Relaxed structures from a DFT study of CHCHCHC adsorbed on Ir(111)

They can include metastable forms and reference structures, such as a clean host or a free molecule. Learned potentials proposed many of the starting structures, and made any amorphous part.

A slab (C4H3Ir96), relaxed in rev-vdW-DF2 with the first 64 atoms held:
103
Lattice="10.9144 0 0 -5.4572 9.4522 0 0 0 27.5" pbc="T T F"
Ir 1.364 0.788 6
Ir 4.093 0.788 6
Ir 6.822 0.788 6
Ir 9.55 0.788 6
Ir 0 3.151 6
Ir 2.729 3.151 6
Ir 5.457 3.151 6
Ir 8.186 3.151 6
Ir -1.364 5.514 6
Ir 1.364 5.514 6
Ir 4.093 5.514 6
Ir 6.822 5.514 6
Ir -2.729 7.877 6
Ir 0 7.877 6
Ir 2.729 7.877 6
Ir 5.457 7.877 6
Ir 0 0 8.228
Ir 2.729 0 8.228
Ir 5.457 0 8.228
Ir 8.186 0 8.228
Ir -1.364 2.363 8.228
Ir 1.364 2.363 8.228
Ir 4.093 2.363 8.228
Ir 6.822 2.363 8.228
Ir -2.729 4.726 8.228
Ir 0 4.726 8.228
Ir 2.729 4.726 8.228
Ir 5.457 4.726 8.228
Ir -4.093 7.089 8.228
Ir -1.364 7.089 8.228
Ir 1.364 7.089 8.228
Ir 4.093 7.089 8.228
Ir 0 1.575 10.456
Ir 2.729 1.575 10.456
Ir 5.457 1.575 10.456
Ir 8.186 1.575 10.456
Ir -1.364 3.938 10.456
Ir 1.364 3.938 10.456
Ir 4.093 3.938 10.456
Ir 6.822 3.938 10.456
Ir -2.729 6.301 10.456
Ir 0 6.301 10.456
Ir 2.729 6.301 10.456
Ir 5.457 6.301 10.456
Ir -4.093 8.665 10.456
Ir -1.364 8.665 10.456
Ir 1.364 8.665 10.456
Ir 4.093 8.665 10.456
Ir 1.364 0.788 12.684
Ir 4.093 0.788 12.684
Ir 6.822 0.788 12.684
Ir 9.55 0.788 12.684
Ir 0 3.151 12.684
Ir 2.729 3.151 12.684
Ir 5.457 3.151 12.684
Ir 8.186 3.151 12.684
Ir -1.364 5.514 12.684
Ir 1.364 5.514 12.684
Ir 4.093 5.514 12.684
Ir 6.822 5.514 12.684
Ir -2.729 7.877 12.684
Ir 0 7.877 12.684
Ir 2.729 7.877 12.684
Ir 5.457 7.877 12.684
Ir 5.459 0.003 14.894
Ir 8.19 0.003 14.897
Ir -1.365 2.366 14.903
Ir 1.368 2.355 14.894
Ir 4.099 2.367 14.899
Ir 6.825 2.379 14.91
Ir -0.003 4.723 14.896
Ir 2.739 4.724 14.899
Ir 5.476 4.729 14.925
Ir 8.171 4.726 14.92
Ir -4.088 7.082 14.883
Ir -1.369 7.086 14.892
Ir 1.364 7.088 14.901
Ir 4.103 7.083 14.914
Ir -5.448 9.437 14.904
Ir -2.725 9.435 14.903
Ir 0.018 1.566 17.084
Ir 2.73 1.562 17.082
Ir 5.458 1.566 17.072
Ir 8.2 1.564 17.077
Ir -1.332 3.927 17.085
Ir 1.375 3.924 17.078
Ir 4.079 3.921 17.078
Ir -2.64 6.265 17.142
Ir 0.014 6.296 17.084
Ir 2.712 6.29 17.08
Ir 5.39 6.293 17.138
Ir -1.312 8.68 17.077
Ir 1.374 8.662 17.08
Ir 4.062 8.683 17.075
Ir -4.082 8.704 17.18
Ir 6.847 3.9 17.251
C -4.009 7.061 18.341
C 6.692 4.071 19.238
C 6.051 6.487 19.337
H 6.882 3.161 19.819
C 6.269 5.177 19.918
H 5.435 7.189 19.91
H 6.044 5.082 20.988

A slab (C4H3Ir96), relaxed in rev-vdW-DF2 with the first 64 atoms held:
103
Lattice="10.9144 0 0 -5.4572 9.4522 0 0 0 27.5" pbc="T T F"
Ir 1.364 0.788 6
Ir 4.093 0.788 6
Ir 6.822 0.788 6
Ir 9.55 0.788 6
Ir 0 3.151 6
Ir 2.729 3.151 6
Ir 5.457 3.151 6
Ir 8.186 3.151 6
Ir -1.364 5.514 6
Ir 1.364 5.514 6
Ir 4.093 5.514 6
Ir 6.822 5.514 6
Ir -2.729 7.877 6
Ir 0 7.877 6
Ir 2.729 7.877 6
Ir 5.457 7.877 6
Ir 0 0 8.228
Ir 2.729 0 8.228
Ir 5.457 0 8.228
Ir 8.186 0 8.228
Ir -1.364 2.363 8.228
Ir 1.364 2.363 8.228
Ir 4.093 2.363 8.228
Ir 6.822 2.363 8.228
Ir -2.729 4.726 8.228
Ir 0 4.726 8.228
Ir 2.729 4.726 8.228
Ir 5.457 4.726 8.228
Ir -4.093 7.089 8.228
Ir -1.364 7.089 8.228
Ir 1.364 7.089 8.228
Ir 4.093 7.089 8.228
Ir 0 1.575 10.456
Ir 2.729 1.575 10.456
Ir 5.457 1.575 10.456
Ir 8.186 1.575 10.456
Ir -1.364 3.938 10.456
Ir 1.364 3.938 10.456
Ir 4.093 3.938 10.456
Ir 6.822 3.938 10.456
Ir -2.729 6.301 10.456
Ir 0 6.301 10.456
Ir 2.729 6.301 10.456
Ir 5.457 6.301 10.456
Ir -4.093 8.665 10.456
Ir -1.364 8.665 10.456
Ir 1.364 8.665 10.456
Ir 4.093 8.665 10.456
Ir 1.364 0.788 12.684
Ir 4.093 0.788 12.684
Ir 6.822 0.788 12.684
Ir 9.55 0.788 12.684
Ir 0 3.151 12.684
Ir 2.729 3.151 12.684
Ir 5.457 3.151 12.684
Ir 8.186 3.151 12.684
Ir -1.364 5.514 12.684
Ir 1.364 5.514 12.684
Ir 4.093 5.514 12.684
Ir 6.822 5.514 12.684
Ir -2.729 7.877 12.684
Ir 0 7.877 12.684
Ir 2.729 7.877 12.684
Ir 5.457 7.877 12.684
Ir 2.732 0.01 14.902
Ir 10.912 0.002 14.893
Ir -1.363 2.362 14.9
Ir 1.371 2.382 14.905
Ir 4.096 2.377 14.917
Ir 6.819 2.351 14.894
Ir -2.725 4.718 14.906
Ir 0.024 4.722 14.929
Ir 2.739 4.722 14.905
Ir 5.456 4.71 14.899
Ir -1.359 7.089 14.885
Ir 1.357 7.084 14.875
Ir 4.098 7.081 14.896
Ir 6.818 7.077 14.899
Ir 0.004 9.437 14.91
Ir 2.717 9.43 14.918
Ir 2.727 1.522 17.062
Ir 5.491 1.541 17.093
Ir -0.004 1.567 17.077
Ir 8.187 1.554 17.087
Ir -1.374 3.914 17.087
Ir 6.817 3.918 17.082
Ir -2.727 6.288 17.082
Ir -0.083 6.266 17.136
Ir 2.806 6.304 17.065
Ir 5.488 6.288 17.072
Ir -4.091 8.646 17.08
Ir -1.402 8.672 17.071
Ir 4.143 8.674 17.075
Ir 4.123 3.918 17.223
Ir 1.368 8.675 17.225
Ir 1.356 3.924 17.268
C 1.313 6.988 18.362
C 2.882 3.705 18.828
C 2.212 6.156 19.119
C 1.91 4.688 19.245
H 2.93 2.777 19.419
H 2.915 6.598 19.836
H 1.196 4.394 20.028

A slab (C4H3Ir96), relaxed in rev-vdW-DF2 with the first 64 atoms held:
103
Lattice="10.9144 0 0 -5.4572 9.4522 0 0 0 27.5" pbc="T T F"
Ir 1.364 0.788 6
Ir 4.093 0.788 6
Ir 6.822 0.788 6
Ir 9.55 0.788 6
Ir 0 3.151 6
Ir 2.729 3.151 6
Ir 5.457 3.151 6
Ir 8.186 3.151 6
Ir -1.364 5.514 6
Ir 1.364 5.514 6
Ir 4.093 5.514 6
Ir 6.822 5.514 6
Ir -2.729 7.877 6
Ir 0 7.877 6
Ir 2.729 7.877 6
Ir 5.457 7.877 6
Ir 0 0 8.228
Ir 2.729 0 8.228
Ir 5.457 0 8.228
Ir 8.186 0 8.228
Ir -1.364 2.363 8.228
Ir 1.364 2.363 8.228
Ir 4.093 2.363 8.228
Ir 6.822 2.363 8.228
Ir -2.729 4.726 8.228
Ir 0 4.726 8.228
Ir 2.729 4.726 8.228
Ir 5.457 4.726 8.228
Ir -4.093 7.089 8.228
Ir -1.364 7.089 8.228
Ir 1.364 7.089 8.228
Ir 4.093 7.089 8.228
Ir 0 1.575 10.456
Ir 2.729 1.575 10.456
Ir 5.457 1.575 10.456
Ir 8.186 1.575 10.456
Ir -1.364 3.938 10.456
Ir 1.364 3.938 10.456
Ir 4.093 3.938 10.456
Ir 6.822 3.938 10.456
Ir -2.729 6.301 10.456
Ir 0 6.301 10.456
Ir 2.729 6.301 10.456
Ir 5.457 6.301 10.456
Ir -4.093 8.665 10.456
Ir -1.364 8.665 10.456
Ir 1.364 8.665 10.456
Ir 4.093 8.665 10.456
Ir 1.364 0.788 12.684
Ir 4.093 0.788 12.684
Ir 6.822 0.788 12.684
Ir 9.55 0.788 12.684
Ir 0 3.151 12.684
Ir 2.729 3.151 12.684
Ir 5.457 3.151 12.684
Ir 8.186 3.151 12.684
Ir -1.364 5.514 12.684
Ir 1.364 5.514 12.684
Ir 4.093 5.514 12.684
Ir 6.822 5.514 12.684
Ir -2.729 7.877 12.684
Ir 0 7.877 12.684
Ir 2.729 7.877 12.684
Ir 5.457 7.877 12.684
Ir 1.357 2.377 14.914
Ir 4.088 2.356 14.897
Ir 6.823 2.352 14.893
Ir 9.55 2.358 14.899
Ir -2.72 4.729 14.889
Ir 0.011 4.742 14.903
Ir 2.733 4.736 14.895
Ir 5.454 4.723 14.894
Ir -4.092 7.087 14.906
Ir -1.337 7.075 14.928
Ir 1.377 7.085 14.897
Ir 4.092 7.084 14.911
Ir -2.73 9.44 14.9
Ir 0.004 9.439 14.901
Ir 2.73 9.435 14.905
Ir 5.444 9.437 14.895
Ir -0.013 1.541 17.073
Ir 2.72 1.562 17.074
Ir 5.453 1.576 17.072
Ir 8.191 1.612 17.08
Ir -1.375 3.921 17.072
Ir 1.372 3.878 17.08
Ir 4.133 3.894 17.082
Ir 6.834 3.926 17.078
Ir -2.722 6.287 17.087
Ir 5.515 6.255 17.084
Ir -4.113 8.659 17.079
Ir -1.398 8.679 17.069
Ir 1.293 8.724 17.143
Ir 4.127 8.662 17.206
Ir 2.808 6.197 17.269
Ir -0.045 6.319 17.266
C 2.772 7.878 18.403
C 1.434 5.651 18.69
C 1.583 8.046 19.196
H 1.398 4.692 19.253
C 0.786 6.804 19.285
H 1.458 8.841 19.936
H 0.057 6.691 20.092

A slab (C4H3Ir96), relaxed in rev-vdW-DF2 with the first 64 atoms held:
103
Lattice="10.9144 0 0 -5.4572 9.4522 0 0 0 27.5" pbc="T T F"
Ir 1.364 0.788 6
Ir 4.093 0.788 6
Ir 6.822 0.788 6
Ir 9.55 0.788 6
Ir 0 3.151 6
Ir 2.729 3.151 6
Ir 5.457 3.151 6
Ir 8.186 3.151 6
Ir -1.364 5.514 6
Ir 1.364 5.514 6
Ir 4.093 5.514 6
Ir 6.822 5.514 6
Ir -2.729 7.877 6
Ir 0 7.877 6
Ir 2.729 7.877 6
Ir 5.457 7.877 6
Ir 0 0 8.228
Ir 2.729 0 8.228
Ir 5.457 0 8.228
Ir 8.186 0 8.228
Ir -1.364 2.363 8.228
Ir 1.364 2.363 8.228
Ir 4.093 2.363 8.228
Ir 6.822 2.363 8.228
Ir -2.729 4.726 8.228
Ir 0 4.726 8.228
Ir 2.729 4.726 8.228
Ir 5.457 4.726 8.228
Ir -4.093 7.089 8.228
Ir -1.364 7.089 8.228
Ir 1.364 7.089 8.228
Ir 4.093 7.089 8.228
Ir 0 1.575 10.456
Ir 2.729 1.575 10.456
Ir 5.457 1.575 10.456
Ir 8.186 1.575 10.456
Ir -1.364 3.938 10.456
Ir 1.364 3.938 10.456
Ir 4.093 3.938 10.456
Ir 6.822 3.938 10.456
Ir -2.729 6.301 10.456
Ir 0 6.301 10.456
Ir 2.729 6.301 10.456
Ir 5.457 6.301 10.456
Ir -4.093 8.665 10.456
Ir -1.364 8.665 10.456
Ir 1.364 8.665 10.456
Ir 4.093 8.665 10.456
Ir 1.364 0.788 12.684
Ir 4.093 0.788 12.684
Ir 6.822 0.788 12.684
Ir 9.55 0.788 12.684
Ir 0 3.151 12.684
Ir 2.729 3.151 12.684
Ir 5.457 3.151 12.684
Ir 8.186 3.151 12.684
Ir -1.364 5.514 12.684
Ir 1.364 5.514 12.684
Ir 4.093 5.514 12.684
Ir 6.822 5.514 12.684
Ir -2.729 7.877 12.684
Ir 0 7.877 12.684
Ir 2.729 7.877 12.684
Ir 5.457 7.877 12.684
Ir 2.73 0.001 14.903
Ir 5.471 0.01 14.914
Ir 8.187 0.01 14.886
Ir 4.123 2.342 14.932
Ir 6.829 2.349 14.89
Ir 9.541 2.342 14.921
Ir 1.364 2.356 14.901
Ir 0.001 4.719 14.89
Ir 2.733 4.724 14.89
Ir 5.457 4.723 14.9
Ir 8.185 4.715 14.897
Ir -4.094 7.091 14.888
Ir -1.361 7.091 14.891
Ir 1.371 7.101 14.909
Ir 4.09 7.105 14.903
Ir 5.448 9.451 14.898
Ir 0.044 1.589 17.081
Ir 2.735 1.568 17.087
Ir 1.369 3.935 17.078
Ir 4.081 3.945 17.079
Ir -1.34 3.955 17.075
Ir 6.82 3.988 17.061
Ir 2.739 6.249 17.07
Ir -2.72 6.299 17.077
Ir -0.002 6.279 17.072
Ir 5.463 6.31 17.081
Ir -1.403 8.639 17.071
Ir 1.307 8.6 17.107
Ir -4.097 8.658 17.089
Ir 4.147 8.619 17.196
Ir 5.41 1.578 17.295
Ir 8.232 1.656 17.273
C 2.776 9.401 18.37
C 6.865 2.124 18.748
C 1.609 9.182 19.192
C 6.263 0.951 19.332
H 6.821 3.071 19.316
H 1.514 8.355 19.898
H 5.52 1.026 20.131

A slab (C4H3Ir96), relaxed in rev-vdW-DF2 with the first 64 atoms held:
103
Lattice="10.9144 0 0 -5.4572 9.4522 0 0 0 27.5" pbc="T T F"
Ir 1.364 0.788 6
Ir 4.093 0.788 6
Ir 6.822 0.788 6
Ir 9.55 0.788 6
Ir 0 3.151 6
Ir 2.729 3.151 6
Ir 5.457 3.151 6
Ir 8.186 3.151 6
Ir -1.364 5.514 6
Ir 1.364 5.514 6
Ir 4.093 5.514 6
Ir 6.822 5.514 6
Ir -2.729 7.877 6
Ir 0 7.877 6
Ir 2.729 7.877 6
Ir 5.457 7.877 6
Ir 0 0 8.228
Ir 2.729 0 8.228
Ir 5.457 0 8.228
Ir 8.186 0 8.228
Ir -1.364 2.363 8.228
Ir 1.364 2.363 8.228
Ir 4.093 2.363 8.228
Ir 6.822 2.363 8.228
Ir -2.729 4.726 8.228
Ir 0 4.726 8.228
Ir 2.729 4.726 8.228
Ir 5.457 4.726 8.228
Ir -4.093 7.089 8.228
Ir -1.364 7.089 8.228
Ir 1.364 7.089 8.228
Ir 4.093 7.089 8.228
Ir 0 1.575 10.456
Ir 2.729 1.575 10.456
Ir 5.457 1.575 10.456
Ir 8.186 1.575 10.456
Ir -1.364 3.938 10.456
Ir 1.364 3.938 10.456
Ir 4.093 3.938 10.456
Ir 6.822 3.938 10.456
Ir -2.729 6.301 10.456
Ir 0 6.301 10.456
Ir 2.729 6.301 10.456
Ir 5.457 6.301 10.456
Ir -4.093 8.665 10.456
Ir -1.364 8.665 10.456
Ir 1.364 8.665 10.456
Ir 4.093 8.665 10.456
Ir 1.364 0.788 12.684
Ir 4.093 0.788 12.684
Ir 6.822 0.788 12.684
Ir 9.55 0.788 12.684
Ir 0 3.151 12.684
Ir 2.729 3.151 12.684
Ir 5.457 3.151 12.684
Ir 8.186 3.151 12.684
Ir -1.364 5.514 12.684
Ir 1.364 5.514 12.684
Ir 4.093 5.514 12.684
Ir 6.822 5.514 12.684
Ir -2.729 7.877 12.684
Ir 0 7.877 12.684
Ir 2.729 7.877 12.684
Ir 5.457 7.877 12.684
Ir 0.015 0.007 14.916
Ir 2.735 0.009 14.898
Ir 5.464 0.002 14.891
Ir 8.203 0.015 14.912
Ir -1.353 2.361 14.893
Ir 1.367 2.356 14.908
Ir 4.082 2.354 14.912
Ir 6.835 2.366 14.902
Ir -2.715 4.715 14.896
Ir 0.002 4.703 14.911
Ir 2.72 4.711 14.904
Ir 5.462 4.716 14.888
Ir -4.082 7.09 14.895
Ir -1.354 7.088 14.904
Ir 1.365 7.089 14.897
Ir 4.092 7.085 14.888
Ir 5.477 1.561 17.086
Ir 4.146 3.958 17.057
Ir 6.796 3.966 17.071
Ir -2.707 6.297 17.082
Ir 0.023 6.305 17.08
Ir 2.735 6.303 17.076
Ir 5.472 6.298 17.077
Ir -4.056 8.607 17.071
Ir 4.096 8.593 17.07
Ir -1.351 8.676 17.082
Ir 1.375 8.665 17.084
Ir 0.031 1.446 17.177
Ir 2.771 1.602 17.206
Ir 8.133 1.561 17.18
Ir -1.353 4.015 17.155
Ir 1.401 3.969 17.185
C -1.402 2.468 18.362
C 1.869 2.788 18.775
C -0.546 1.786 19.292
C 0.882 1.849 19.308
H 2.623 3.128 19.5
H 9.926 0.969 19.872
H 1.32 1.051 19.925
